Relaxed surfaces of Th3RuAsO5 (P4/nmm)

Miller indices refer to the conventional cell with roughly a = 4.0 Å, c = 19.4 Å. A slab's termination, or an adsorbate's site, needn't be the most stable one. Unless it was free, the lattice is the bulk crystal's, which may come from another functional.

A (104) slab (8 As, 40 O, 8 Ru and 24 Th atoms), relaxed in r2SCAN:
80
Lattice="4.0077 0 0 0 25.1777 0 0 0 27.3231" pbc="T T F"
O 1.002 1.425 7.858
O 3.006 4.788 8.19
As 3.006 22.136 8.234
O 1.002 8.133 8.541
Th 1.002 24.332 8.45
Th 3.006 2.499 8.713
As 1.002 18.209 8.659
Ru 1.002 20.783 8.699
O 3.006 11.451 8.798
O 1.002 14.767 8.893
Th 1.002 5.847 9.067
O 3.006 0.162 9.271
Th 3.006 9.194 9.405
Ru 3.006 19.472 9.487
Th 1.002 12.537 9.629
Th 3.006 15.855 9.585
O 1.002 3.516 9.651
O 3.006 6.869 10.001
O 1.002 10.249 10.33
O 3.006 13.625 10.469
O 1.002 24.011 10.718
O 3.006 2.221 11.068
Ru 1.002 18.052 11.091
Th 1.002 21.617 11.302
O 1.002 5.623 11.433
Th 3.006 25.025 11.659
O 3.006 9.002 11.77
As 3.006 19.169 11.892
Th 1.002 3.262 12.005
O 1.002 12.425 12.014
As 1.002 15.837 12.06
O 3.006 22.657 12.17
Th 3.006 6.668 12.358
O 1.002 0.901 12.555
Th 1.002 10.092 12.703
Ru 3.006 16.916 12.835
O 3.006 4.309 12.916
Th 3.006 13.474 12.85
O 1.002 7.728 13.285
O 3.006 11.153 13.537
O 1.002 21.34 13.786
O 3.006 24.765 14.038
O 1.002 3.006 14.407
Ru 1.002 15.577 14.488
Th 1.002 19.019 14.473
Th 3.006 22.401 14.62
O 3.006 6.414 14.768
Th 1.002 0.648 14.965
O 1.002 9.836 15.153
Th 3.006 4.053 15.318
As 3.006 16.656 15.263
O 3.006 20.068 15.309
As 1.002 13.324 15.432
O 1.002 23.491 15.553
Th 1.002 7.467 15.665
O 3.006 1.692 15.89
Th 3.006 10.876 16.021
Ru 3.006 14.441 16.232
O 1.002 5.094 16.255
O 3.006 8.482 16.606
O 1.002 18.868 16.854
O 3.006 22.244 16.993
O 1.002 0.446 17.322
O 3.006 3.8 17.672
Th 1.002 16.638 17.738
Th 3.006 19.956 17.694
Ru 1.002 13.021 17.836
Th 1.002 23.299 17.918
O 1.002 7.153 18.052
Th 3.006 1.469 18.256
O 3.006 17.726 18.43
O 1.002 21.042 18.525
Th 1.002 4.816 18.61
Ru 3.006 11.71 18.624
As 3.006 14.284 18.665
O 3.006 24.36 18.782
Th 3.006 8.161 18.873
O 1.002 2.528 19.133
As 1.002 10.357 19.089
O 3.006 5.89 19.465

A (103) slab (6 As, 30 O, 6 Ru and 18 Th atoms), relaxed in r2SCAN:
60
Lattice="4.0077 0 0 0 22.836 0 0 0 25.5492" pbc="T T F"
As 1.002 14.996 7.634
O 1.002 11.322 8.221
Ru 3.006 16.059 8.423
O 3.006 7.94 8.546
O 1.002 4.567 8.729
Th 3.006 12.442 8.841
O 3.006 1.169 8.863
O 1.002 20.625 9.041
Th 1.002 9.131 9.213
Th 3.006 5.749 9.426
Th 1.002 2.361 9.57
Th 3.006 21.807 9.692
Th 1.002 18.444 9.845
O 3.006 10.33 9.9
Ru 1.002 14.898 10.063
O 1.002 6.921 10.189
O 3.006 3.509 10.339
O 1.002 0.131 10.478
O 3.006 19.466 10.516
As 3.006 16.062 10.799
As 1.002 12.747 11.231
O 1.002 9.288 11.561
O 3.006 5.872 11.786
O 1.002 2.482 11.947
Ru 3.006 13.888 11.878
O 3.006 21.837 12.039
O 1.002 18.481 12.239
Th 3.006 10.503 12.299
Th 1.002 7.094 12.555
Th 3.006 3.643 12.707
Th 1.002 0.202 12.842
Th 3.006 19.587 12.994
O 3.006 8.2 13.31
Th 1.002 16.178 13.25
O 1.002 4.844 13.51
O 3.006 1.363 13.602
Ru 1.002 12.793 13.671
O 1.002 20.809 13.763
O 3.006 17.393 13.988
As 3.006 13.934 14.319
As 1.002 10.619 14.751
O 1.002 7.216 15.033
O 3.006 3.714 15.072
O 1.002 0.336 15.21
O 3.006 19.76 15.361
Ru 3.006 11.783 15.487
O 1.002 16.351 15.65
Th 3.006 8.237 15.704
Th 1.002 4.874 15.857
Th 3.006 1.484 15.979
Th 1.002 20.932 16.124
Th 3.006 17.55 16.337
O 3.006 6.056 16.508
O 1.002 2.676 16.686
Th 1.002 14.239 16.709
O 3.006 22.114 16.82
O 1.002 18.741 17.004
Ru 1.002 10.622 17.127
O 3.006 15.359 17.329
As 3.006 11.685 17.915

A (102) slab (6 As, 30 O, 6 Ru and 18 Th atoms), relaxed in r2SCAN:
60
Lattice="4.0077 0 0 0 21.0041 0 0 0 28.054" pbc="T T F"
O 1.002 12.876 8.025
Th 3.006 13.987 8.549
O 3.006 9.597 8.914
Ru 1.002 16.561 9.227
Th 1.002 10.832 9.417
As 3.006 17.848 9.482
O 1.002 6.359 9.626
O 3.006 12.132 9.886
O 3.006 3.06 10.242
Th 3.006 7.602 10.171
O 1.002 8.885 10.732
As 1.002 14.719 10.746
Th 1.002 4.32 10.786
O 1.002 20.824 10.941
Ru 3.006 15.999 11.117
Th 3.006 1.017 11.385
O 3.006 5.57 11.39
O 1.002 11.408 11.697
Th 1.002 18.744 11.881
O 1.002 2.298 12.013
Th 3.006 12.666 12.277
O 3.006 8.124 12.489
O 3.006 19.831 12.558
O 1.002 4.821 13.131
Th 1.002 9.44 13.103
Ru 1.002 15.248 13.073
As 3.006 16.486 13.493
O 3.006 10.671 13.629
O 3.006 1.396 13.709
Th 3.006 6.064 13.721
Th 1.002 2.705 14.333
O 1.002 7.373 14.345
O 1.002 19.102 14.425
As 1.002 13.286 14.561
O 3.006 3.948 14.923
Ru 3.006 14.525 14.981
Th 3.006 20.332 14.951
O 1.002 9.942 15.496
O 1.002 0.645 15.565
Th 1.002 17.107 15.777
O 3.006 6.47 16.041
Th 3.006 11.029 16.173
O 3.006 18.365 16.357
O 1.002 3.198 16.664
Th 1.002 7.752 16.669
Ru 1.002 13.774 16.937
O 3.006 8.949 17.113
Th 3.006 4.449 17.268
As 3.006 15.054 17.308
O 3.006 20.888 17.322
O 1.002 5.708 17.812
Th 1.002 1.166 17.883
O 1.002 17.641 18.168
O 3.006 2.41 18.429
As 1.002 11.925 18.572
Th 3.006 18.941 18.637
Ru 3.006 13.212 18.827
O 1.002 20.176 19.14
Th 1.002 15.785 19.505
O 3.006 16.896 20.029

A (203) slab (12 As, 60 O, 12 Ru and 36 Th atoms), relaxed in r2SCAN:
120
Lattice="4.0077 0 0 0 40.6479 0 0 0 29.2882" pbc="T T F"
O 3.006 11.418 8.051
Th 1.002 12.771 8.516
O 3.006 13.974 8.792
O 1.002 34.566 8.831
O 1.002 8.395 9.134
As 1.002 17.074 9.222
Th 3.006 35.714 9.262
Th 3.006 9.656 9.524
Ru 1.002 38.345 9.717
Ru 3.006 18.253 9.78
O 1.002 11.051 9.95
As 3.006 39.648 9.87
O 3.006 31.368 9.996
O 3.006 5.196 10.085
Th 1.002 32.64 10.392
Th 1.002 6.498 10.523
O 1.002 13.69 10.618
Th 1.002 20.776 10.725
O 3.006 33.98 10.748
Th 3.006 15.051 10.812
O 3.006 21.899 10.886
O 3.006 7.798 10.99
O 1.002 28.187 11
O 1.002 2.057 11.073
Th 3.006 3.285 11.414
Th 3.006 29.485 11.426
As 1.002 36.637 11.386
Ru 1.002 17.583 11.639
Ru 3.006 37.941 11.649
O 3.006 10.45 11.773
O 1.002 4.613 11.925
O 1.002 30.813 11.865
O 3.006 25.002 11.959
As 3.006 18.854 12.097
Th 1.002 0.08 12.203
Th 1.002 11.826 12.239
Th 1.002 26.267 12.35
O 3.006 13.106 12.572
O 1.002 33.417 12.61
O 3.006 1.235 12.779
O 1.002 7.233 12.792
O 3.006 27.59 12.832
O 1.002 21.63 12.857
Th 3.006 34.723 13.082
Th 3.006 23.003 13.186
Th 3.006 8.572 13.261
As 1.002 15.79 13.283
O 3.006 3.914 13.699
O 1.002 9.89 13.713
Ru 3.006 17.056 13.67
O 1.002 24.257 13.716
O 3.006 30.222 13.684
Ru 1.002 37.365 13.66
As 3.006 38.638 13.976
Th 1.002 5.266 14.189
Th 1.002 31.578 14.176
Th 1.002 19.719 14.449
O 1.002 12.544 14.52
O 1.002 26.94 14.615
O 3.006 32.859 14.594
O 1.002 0.677 14.694
O 3.006 6.596 14.673
Th 3.006 13.817 14.839
O 3.006 20.991 14.769
Th 3.006 1.957 15.112
Th 3.006 28.269 15.099
As 1.002 35.545 15.312
O 1.002 3.313 15.604
O 3.006 9.278 15.572
Ru 1.002 16.48 15.618
O 3.006 23.645 15.575
O 1.002 29.622 15.59
Ru 3.006 36.818 15.628
As 3.006 17.745 16.005
Th 1.002 24.963 16.028
Th 1.002 10.532 16.102
Th 1.002 39.46 16.206
O 3.006 11.905 16.431
O 1.002 5.945 16.456
O 3.006 26.302 16.496
O 1.002 32.3 16.509
O 3.006 0.118 16.679
O 1.002 20.429 16.716
Th 3.006 7.268 16.938
Th 3.006 21.709 17.049
Th 3.006 33.455 17.085
As 1.002 14.682 17.191
O 1.002 8.534 17.329
O 3.006 2.722 17.423
O 3.006 28.922 17.363
O 1.002 23.085 17.515
Ru 3.006 15.952 17.649
Ru 1.002 36.242 17.639
Th 1.002 4.051 17.862
Th 1.002 30.25 17.874
As 3.006 37.546 17.902
O 3.006 31.478 18.215
O 3.006 5.348 18.288
O 1.002 25.737 18.298
O 1.002 11.636 18.403
Th 1.002 18.484 18.476
O 1.002 40.204 18.541
Th 3.006 12.76 18.563
O 3.006 19.845 18.67
Th 3.006 27.037 18.765
Th 3.006 0.895 18.896
O 1.002 28.339 19.203
O 1.002 2.168 19.292
O 3.006 22.485 19.338
As 1.002 34.535 19.418
Ru 1.002 15.282 19.508
Ru 3.006 35.838 19.572
Th 1.002 23.879 19.764
Th 1.002 38.469 20.026
As 3.006 16.461 20.066
O 3.006 25.14 20.154
O 1.002 19.561 20.496
O 3.006 39.617 20.458
Th 3.006 20.764 20.772
O 1.002 22.117 21.237
